Relaxed point defects in Cs2NdLaSe4 (P2/m)

Each is one defect in a periodic cell, named by the atoms that it adds and removes. Nearby atoms may have rearranged, and its site needn't be the most stable one. Unless it was free, the lattice is the bulk crystal's, which may come from another functional.

Nd in place of one Se atom (Cs12La6Nd7Se23, charge -3), relaxed in r2SCAN+rVV10:
48
Lattice="5.0841 0 8.333 10.1664 0 -8.3309 0 13.2052 0" pbc="T T T"
Cs 8.965 6.534 -4.197
Cs 5.085 8.8 -4.163
Cs 8.972 11.07 -4.2
Cs 8.753 2.195 -4.093
Se 2.541 13.141 -1.753
Se 13.935 2.196 -1.699
Se 2.534 4.463 -1.747
Se 6.311 2.197 -1.564
Se 10.153 4.414 -1.604
Se 6.395 6.597 -1.629
Se 14.035 6.63 -1.564
Se 2.537 8.797 -1.624
Se 10.143 8.8 -1.635
Se 6.394 11.007 -1.632
Se 10.149 13.188 -1.604
Se 14.037 10.986 -1.544
Nd 7.604 0.013 0.005
Nd 0.095 0.102 -0.004
La 11.5 2.197 -0.015
Nd 0.091 4.3 -0.004
Nd 7.604 4.382 0.001
La 3.778 6.543 -0.001
La 11.481 6.591 0.006
Nd 0.034 8.799 0.029
Nd 7.64 8.804 -0.02
La 11.475 11.016 0.012
La 3.776 11.057 -0.003
La 3.612 2.202 0.058
Se 8.862 2.2 1.602
Se 12.689 4.413 1.628
Se 5.171 4.455 1.624
Se 1.293 6.648 1.646
Se 8.871 6.623 1.605
Se 5.122 8.801 1.561
Se 1.296 10.962 1.635
Se 8.865 10.981 1.612
Se 5.163 13.151 1.623
Se 12.683 13.191 1.63
Se 12.749 8.803 1.664
Nd 1.354 2.192 1.989
Cs 6.287 2.197 4.148
Cs 10.156 0.02 4.157
Cs 10.156 4.377 4.159
Cs 2.72 4.595 4.249
Cs 6.336 6.648 4.168
Cs 2.568 8.804 4.176
Cs 6.337 10.952 4.17
Cs 2.696 12.995 4.259

Nd in place of one Se atom (Cs12La6Nd7Se23, charge +2, atomic moments summing to 0.8 μB), relaxed in r2SCAN+rVV10:
48
Lattice="5.0841 0 8.333 10.1664 0 -8.3309 0 13.2052 0" pbc="T T T"
Nd 10.172 8.843 -8.275
Cs 9.06 2.183 -4.236
Cs 12.595 8.877 -4.221
Cs 8.88 11.004 -4.15
Cs 8.876 6.551 -4.146
Cs 5.077 8.774 -4.143
Cs 12.718 4.636 -3.759
Se 6.663 2.156 -1.766
Se 2.492 13.124 -1.662
Se 13.961 2.184 -1.587
Se 10.119 4.398 -1.552
Se 6.355 6.529 -1.593
Se 13.856 6.896 -1.637
Se 2.473 8.737 -1.612
Se 10.098 8.79 -1.584
Se 6.368 10.971 -1.587
Se 14.017 10.971 -1.615
Se 10.189 13.174 -1.619
Se 2.345 4.175 -1.355
La 4.197 1.951 -0.379
Nd 14.821 4.642 -0.245
Nd 7.638 4.369 0.024
La 3.832 6.629 -0.043
Nd 7.586 8.773 -0.003
La 3.806 10.945 -0.018
La 11.446 10.977 0.012
Nd 7.718 13.102 -0.002
La 11.386 2.159 0.052
La 11.294 6.648 0.101
Nd 2.033 3.484 1.513
Se 8.824 2.158 1.628
Se 4.946 4.273 1.569
Se 12.659 4.397 1.644
Se 1.246 6.44 1.58
Se 5.064 8.741 1.62
Se 12.749 8.79 1.644
Se 8.881 10.936 1.595
Se 1.241 11.058 1.597
Se 5.13 13.161 1.556
Se 12.785 13.2 1.598
Se 8.771 6.573 1.659
Cs 6.299 2.137 4.146
Cs 6.353 10.922 4.14
Cs 10.201 13.11 4.103
Cs 10.086 4.361 4.18
Cs 6.303 6.517 4.178
Cs 2.604 13.137 4.181
Nd 5.042 13.106 8.243

Nd in place of one Se atom (Cs12La6Nd7Se23, charge +4, atomic moments summing to 0.5 μB), relaxed in r2SCAN+rVV10:
48
Lattice="5.0841 0 8.333 10.1664 0 -8.3309 0 13.2052 0" pbc="T T T"
Nd 10.139 8.804 -8.148
Cs 9.41 2.198 -4.443
Cs 12.48 8.799 -4.155
Cs 8.818 6.574 -4.051
Cs 5.064 8.804 -4.053
Cs 12.744 4.515 -3.966
Cs 8.813 11.029 -4.047
Cs 12.734 13.086 -3.963
Se 7.203 2.199 -1.997
Se 13.907 6.789 -1.6
Se 13.903 10.816 -1.597
Se 10.233 4.443 -1.534
Se 6.276 6.505 -1.498
Se 2.438 8.807 -1.503
Se 10.014 8.8 -1.517
Se 6.274 11.099 -1.492
Se 10.23 13.158 -1.53
Se 14.09 2.194 -1.412
Se 2.38 4.14 -1.357
Se 2.38 0.257 -1.346
La 4.651 2.201 -1.074
Nd 14.949 4.691 -0.111
Nd 14.947 12.908 -0.102
Nd 7.781 4.439 0.02
Nd 7.499 8.799 0.043
Nd 7.78 13.166 0.023
La 11.429 2.2 0.085
La 3.742 6.594 0.055
La 11.332 6.689 0.119
La 11.328 10.913 0.122
La 3.747 11.01 0.069
Nd 2.534 2.195 1.01
Se 4.861 0.366 1.399
Se 4.861 4.036 1.385
Se 8.838 2.201 1.683
Se 12.718 4.43 1.664
Se 1.186 6.436 1.67
Se 8.773 6.623 1.683
Se 4.982 8.794 1.686
Se 12.725 8.801 1.736
Se 8.768 10.981 1.685
Se 1.184 11.163 1.677
Se 12.71 13.175 1.668
Cs 6.283 2.199 4.149
Cs 10.215 4.484 4.109
Cs 10.202 13.12 4.112
Cs 6.311 6.574 4.221
Cs 6.302 11.031 4.223

Nd in place of one Se atom (Cs12La6Nd7Se23, charge -2, atomic moments summing to 0.4 μB), loosely relaxed in r2SCAN+rVV10:
48
Lattice="5.0841 0 8.333 10.1664 0 -8.3309 0 13.2052 0" pbc="T T T"
Cs 8.893 2.182 -4.18
Cs 8.89 6.6 -4.178
Cs 8.898 11.021 -4.181
Cs 12.529 13.202 -4.117
Se 2.43 0.003 -1.724
Se 6.406 2.27 -1.736
Se 6.408 10.929 -1.746
Se 13.996 2.21 -1.605
Se 2.572 4.351 -1.555
Se 10.155 4.399 -1.644
Se 6.374 6.6 -1.629
Se 14.032 6.6 -1.623
Se 10.158 8.802 -1.647
Se 2.569 8.854 -1.553
Se 13.995 10.991 -1.605
Se 10.091 13.204 -1.595
Nd 7.435 13.2 -0.052
Nd 0.034 -0.001 -0.021
La 3.916 2.014 0.027
La 11.399 2.181 -0.003
Nd 0.035 4.369 -0.002
Nd 7.601 4.365 -0.024
La 3.85 6.605 0.024
La 11.449 6.602 -0.03
Nd 0.034 8.835 0.001
Nd 7.602 8.84 -0.025
La 11.398 11.02 -0.005
La 3.921 11.191 0.024
Se 1.212 2.191 1.609
Se 8.869 2.231 1.594
Se 5.151 4.421 1.633
Se 12.734 4.41 1.597
Se 1.258 6.602 1.615
Se 8.887 6.602 1.555
Se 5.156 8.792 1.633
Se 12.734 8.795 1.597
Se 1.213 11.014 1.606
Se 8.869 10.972 1.595
Se 12.715 13.204 1.6
Nd 5.084 13.196 1.795
Cs 10.101 0 4.141
Cs 2.587 4.35 4.131
Cs 10.14 4.419 4.15
Cs 10.138 8.778 4.149
Cs 2.591 8.854 4.13
Cs 6.405 2.317 4.205
Cs 6.425 6.602 4.183
Cs 6.411 10.886 4.219

Nd in place of one Cs atom (Cs11La6Nd7Se24, charge +2), loosely relaxed in r2SCAN+rVV10:
48
Lattice="5.0841 0 8.333 10.1664 0 -8.3309 0 13.2052 0" pbc="T T T"
Nd 10.195 4.417 -8.251
Nd 10.181 8.805 -8.265
Nd 10.188 13.196 -8.242
Se 11.177 2.206 -6.346
Nd 8.814 2.217 -4.703
Cs 8.9 6.749 -4.141
Cs 8.886 10.875 -4.142
Se 6.521 2.195 -1.91
Se 10.159 0.055 -1.789
Se 10.151 4.322 -1.814
Se 6.352 6.62 -1.635
Se 2.482 8.8 -1.582
Se 6.35 10.987 -1.626
Se 2.458 0.044 -1.503
Se 14.047 2.201 -1.499
Se 2.464 4.354 -1.517
Se 14.009 6.548 -1.482
Se 10.189 8.811 -1.545
Se 14.007 11.061 -1.472
La 3.983 2.202 -0.117
La 11.388 2.198 -0.104
Nd 7.653 4.418 -0.128
Nd 7.66 13.185 -0.119
La 3.82 6.611 0.021
La 11.406 6.604 -0.014
Nd 7.584 8.802 -0.011
La 3.817 10.99 0.024
La 11.411 11.011 0.006
Se 5.176 0.049 1.523
Se 8.864 2.206 1.485
Se 5.178 4.352 1.524
Se 8.863 6.565 1.525
Se 8.859 11.035 1.536
Se 5.124 8.802 1.637
Se 12.667 8.795 1.578
Se 1.265 6.603 1.655
Se 1.261 11.008 1.657
Se 12.768 0.196 1.91
Se 12.771 4.222 1.896
Cs 6.364 2.198 4.153
Cs 2.728 4.438 4.188
Cs 9.975 4.464 4.156
Cs 6.35 6.571 4.178
Cs 2.602 8.811 4.219
Cs 10.091 8.798 4.153
Cs 6.34 11.037 4.186
Cs 9.969 13.142 4.157
Cs 2.713 13.169 4.199

Nd in place of one Cs atom (Cs11La6Nd7Se24, charge +1, atomic moments summing to 0.4 μB), relaxed in r2SCAN+rVV10:
48
Lattice="5.0841 0 8.333 10.1664 0 -8.3309 0 13.2052 0" pbc="T T T"
Nd 10.161 8.802 -8.28
Nd 10.166 -0.001 -8.219
Nd 10.166 4.405 -8.212
Se 11.213 2.195 -6.373
Nd 8.898 2.211 -4.508
Cs 8.898 6.679 -4.161
Cs 8.886 10.938 -4.165
Se 6.464 2.203 -1.884
Se 10.119 0.111 -1.821
Se 10.112 4.276 -1.837
Se 6.351 6.623 -1.631
Se 2.492 8.801 -1.591
Se 10.193 8.812 -1.55
Se 6.346 10.981 -1.63
Se 2.459 0.043 -1.513
Se 14.052 2.202 -1.506
Se 2.458 4.358 -1.515
Se 14.015 6.543 -1.507
Se 14.017 11.06 -1.502
Nd 7.65 0.009 -0.145
La 3.913 2.202 -0.057
Nd 7.65 4.391 -0.143
La 11.44 2.202 -0.013
La 3.821 6.608 0.018
La 11.427 6.552 -0.003
Nd 7.621 8.806 -0.025
La 3.818 10.997 0.019
La 11.436 11.058 0.013
Se 5.169 0.042 1.536
Se 8.844 2.201 1.506
Se 5.172 4.361 1.536
Se 8.856 6.55 1.518
Se 8.857 11.06 1.522
Se 1.276 6.622 1.646
Se 5.132 8.804 1.628
Se 12.672 8.794 1.568
Se 1.27 10.988 1.645
Se 12.77 0.167 1.857
Se 12.762 4.252 1.851
Cs 10.014 4.453 4.147
Cs 10.115 8.802 4.129
Cs 10.019 13.156 4.148
Cs 6.36 2.201 4.161
Cs 2.679 4.427 4.196
Cs 6.357 6.57 4.17
Cs 2.58 8.806 4.212
Cs 6.356 11.035 4.171
Cs 2.676 13.177 4.201
